Relaxed crystal structures

NaLaSb2 (P4/nmm), relaxed in r2SCAN+rVV10:
{"group": "P4/nmm", "origin": 2, "cell": {"a": 4.39, "c": 12.138}, "sites": [["La", "2c", 0.25, 0.25, 0.2173], ["Na", "2b", 0.75, 0.25, 0.5], ["Sb", "2a", 0.75, 0.25, 0], ["Sb", "2c", 0.25, 0.25, 0.6849]]}

CaCdSb2 (P4/nmm), relaxed in r2SCAN+rVV10:
{"group": "P4/nmm", "origin": 2, "cell": {"a": 4.396, "c": 11.228}, "sites": [["Ca", "2c", 0.25, 0.25, 0.2203], ["Cd", "2b", 0.75, 0.25, 0.5], ["Sb", "2a", 0.75, 0.25, 0], ["Sb", "2c", 0.25, 0.25, 0.675]]}

CaCdSb2 (P21/m), relaxed in r2SCAN+rVV10:
{"group": "P2_1/m", "cell": {"a": 4.411, "b": 4.402, "c": 11.209, "beta": 89.26}, "sites": [["Ca", "2e", 0.2609, 0.25, 0.221], ["Cd", "2e", 0.7493, 0.25, 0.4999], ["Sb", "2e", 0.7752, 0.25, 0.0019], ["Sb", "2e", 0.2432, 0.25, 0.6749]]}

LiYSb2 (P4/nmm), relaxed in r2SCAN+rVV10:
{"group": "P4/nmm", "origin": 2, "cell": {"a": 4.226, "c": 10.828}, "sites": [["Y", "2c", 0.25, 0.25, 0.2307], ["Li", "2b", 0.75, 0.25, 0.5], ["Sb", "2a", 0.75, 0.25, 0], ["Sb", "2c", 0.25, 0.25, 0.6677]]}

LiAcSb2 (P4/nmm), relaxed in r2SCAN+rVV10:
{"group": "P4/nmm", "origin": 2, "cell": {"a": 4.434, "c": 11.578}, "sites": [["Ac", "2c", 0.25, 0.25, 0.2387], ["Li", "2b", 0.75, 0.25, 0.5], ["Sb", "2a", 0.75, 0.25, 0], ["Sb", "2c", 0.25, 0.25, 0.6497]]}

CaZnSb2 (P4/nmm), relaxed in PBEsol:
{"group": "P4/nmm", "origin": 2, "cell": {"a": 4.289, "c": 10.656}, "sites": [["Ca", "2c", 0.25, 0.25, 0.2335], ["Zn", "2b", 0.75, 0.25, 0.5], ["Sb", "2a", 0.75, 0.25, 0], ["Sb", "2c", 0.25, 0.25, 0.6621]]}

CaZnSb2 (P21/m), relaxed in r2SCAN+rVV10:
{"group": "P2_1/m", "cell": {"a": 4.314, "b": 4.303, "c": 10.935, "beta": 89.38}, "sites": [["Ca", "2e", 0.2583, 0.25, 0.2286], ["Zn", "2e", 0.7495, 0.25, 0.5], ["Sb", "2e", 0.7699, 0.25, 0.0014], ["Sb", "2e", 0.2455, 0.25, 0.6563]]}
